Relaxed structures: Ca2AuO2Cl

In Ca2AuO2Cl, a fraction x of the Ca atoms was replaced by Sr. Every composition used one cell of 12 atoms with 4 of these sites, and the atoms and the lattice relaxed.

SrCa3Au2O4Cl2 (Pm), relaxed in PBEsol:
{"group": "Pm", "cell": {"a": 6.59, "b": 3.798, "c": 9.472, "beta": 103.35}, "sites": [["Au", "1a", 0.0137, 0, 0.9989], ["Au", "1b", 0.4835, 0.5, 0.9942], ["Ca", "1a", 0.2405, 0, 0.7214], ["Ca", "1b", 0.2612, 0.5, 0.2852], ["Ca", "1b", 0.7428, 0.5, 0.729], ["Cl", "1a", 0.501, 0, 0.5057], ["Cl", "1b", 0.0038, 0.5, 0.504], ["O", "1a", 0.0905, 0, 0.2159], ["O", "1a", 0.929, 0, 0.7815], ["O", "1b", 0.4243, 0.5, 0.7776], ["O", "1b", 0.5508, 0.5, 0.2106], ["Sr", "1a", 0.7588, 0, 0.276]]}

SrCa3Au2O4Cl2 (Pm), relaxed in r2SCAN:
{"group": "Pm", "cell": {"a": 6.637, "b": 3.824, "c": 9.56, "beta": 103.34}, "sites": [["Au", "1a", 0.0125, 0, 0.9991], ["Au", "1b", 0.4848, 0.5, 0.9942], ["Ca", "1a", 0.2407, 0, 0.7216], ["Ca", "1b", 0.2613, 0.5, 0.2853], ["Ca", "1b", 0.7428, 0.5, 0.7288], ["Cl", "1a", 0.5009, 0, 0.5057], ["Cl", "1b", 0.0039, 0.5, 0.5041], ["O", "1a", 0.0906, 0, 0.2154], ["O", "1a", 0.9292, 0, 0.7823], ["O", "1b", 0.4248, 0.5, 0.7783], ["O", "1b", 0.5501, 0.5, 0.2099], ["Sr", "1a", 0.7584, 0, 0.2752]]}

SrCaAuO2Cl (P2/m), relaxed in PBEsol:
{"group": "P2/m", "cell": {"a": 6.723, "b": 3.866, "c": 9.517, "beta": 103.61}, "sites": [["Au", "1a", 0, 0, 0], ["Au", "1e", 0.5, 0.5, 0], ["Ca", "2n", 0.2581, 0.5, 0.2765], ["Cl", "1f", 0, 0.5, 0.5], ["Cl", "1g", 0.5, 0, 0.5], ["O", "2m", 0.0875, 0, 0.2162], ["O", "2n", 0.446, 0.5, 0.785], ["Sr", "2m", 0.242, 0, 0.7239]]}

SrCaAuO2Cl (P2/m), relaxed in r2SCAN:
{"group": "P2/m", "cell": {"a": 6.773, "b": 3.893, "c": 9.606, "beta": 103.62}, "sites": [["Au", "1a", 0, 0, 0], ["Au", "1e", 0.5, 0.5, 0], ["Ca", "2n", 0.2582, 0.5, 0.2768], ["Cl", "1f", 0, 0.5, 0.5], ["Cl", "1g", 0.5, 0, 0.5], ["O", "2m", 0.0876, 0, 0.2156], ["O", "2n", 0.4471, 0.5, 0.7857], ["Sr", "2m", 0.2424, 0, 0.7248]]}

Sr3CaAu2O4Cl2 (Pm), relaxed in HSE06:
{"group": "Pm", "cell": {"a": 6.874, "b": 3.964, "c": 9.727, "beta": 103.57}, "sites": [["Au", "1a", 0.9886, 0, 0.995], ["Au", "1b", 0.5095, 0.5, 0.9982], ["Ca", "1b", 0.7426, 0.5, 0.7273], ["Cl", "1a", 0.5018, 0, 0.5029], ["Cl", "1b", 0.9993, 0.5, 0.5059], ["O", "1a", 0.0675, 0, 0.207], ["O", "1a", 0.9115, 0, 0.7827], ["O", "1b", 0.4459, 0.5, 0.7862], ["O", "1b", 0.5708, 0.5, 0.2095], ["Sr", "1a", 0.2442, 0, 0.7294], ["Sr", "1a", 0.7597, 0, 0.2803], ["Sr", "1b", 0.2585, 0.5, 0.2756]]}

Sr3CaAu2O4Cl2 (Pm), relaxed in PBEsol:
{"group": "Pm", "cell": {"a": 6.829, "b": 3.938, "c": 9.557, "beta": 103.7}, "sites": [["Au", "1a", 0.9857, 0, 0.9943], ["Au", "1b", 0.5121, 0.5, 0.9981], ["Ca", "1b", 0.7419, 0.5, 0.7249], ["Cl", "1a", 0.5011, 0, 0.5031], ["Cl", "1b", 0.0005, 0.5, 0.5066], ["O", "1a", 0.0679, 0, 0.2091], ["O", "1a", 0.9087, 0, 0.7789], ["O", "1b", 0.4459, 0.5, 0.7831], ["O", "1b", 0.5725, 0.5, 0.2124], ["Sr", "1a", 0.2441, 0, 0.7307], ["Sr", "1a", 0.7608, 0, 0.2826], ["Sr", "1b", 0.2588, 0.5, 0.2762]]}

Sr3CaAu2O4Cl2 (Pm), relaxed in r2SCAN:
{"group": "Pm", "cell": {"a": 6.881, "b": 3.968, "c": 9.649, "beta": 103.7}, "sites": [["Au", "1a", 0.9861, 0, 0.9942], ["Au", "1b", 0.5118, 0.5, 0.9983], ["Ca", "1b", 0.7418, 0.5, 0.7246], ["Cl", "1a", 0.5011, 0, 0.5032], ["Cl", "1b", 0.0005, 0.5, 0.5067], ["O", "1a", 0.0675, 0, 0.2084], ["O", "1a", 0.9086, 0, 0.7796], ["O", "1b", 0.4468, 0.5, 0.784], ["O", "1b", 0.5722, 0.5, 0.2118], ["Sr", "1a", 0.2446, 0, 0.7316], ["Sr", "1a", 0.7606, 0, 0.2821], ["Sr", "1b", 0.2585, 0.5, 0.2755]]}

Sr2AuO2Cl (R-3m), relaxed in HSE06:
{"group": "R-3m", "cell": {"a": 4.035, "c": 28.461}, "sites": [["Au", "3a", 0, 0, 0], ["Cl", "3b", 0, 0, 0.5], ["O", "6c", 0, 0, 0.0704], ["Sr", "6c", 0, 0, 0.2419]]}

Sr2AuO2Cl (R-3m), relaxed in PBEsol:
{"group": "R-3m", "cell": {"a": 4.011, "c": 27.923}, "sites": [["Au", "3a", 0, 0, 0], ["Cl", "3b", 0, 0, 0.5], ["O", "6c", 0, 0, 0.0714], ["Sr", "6c", 0, 0, 0.2416]]}
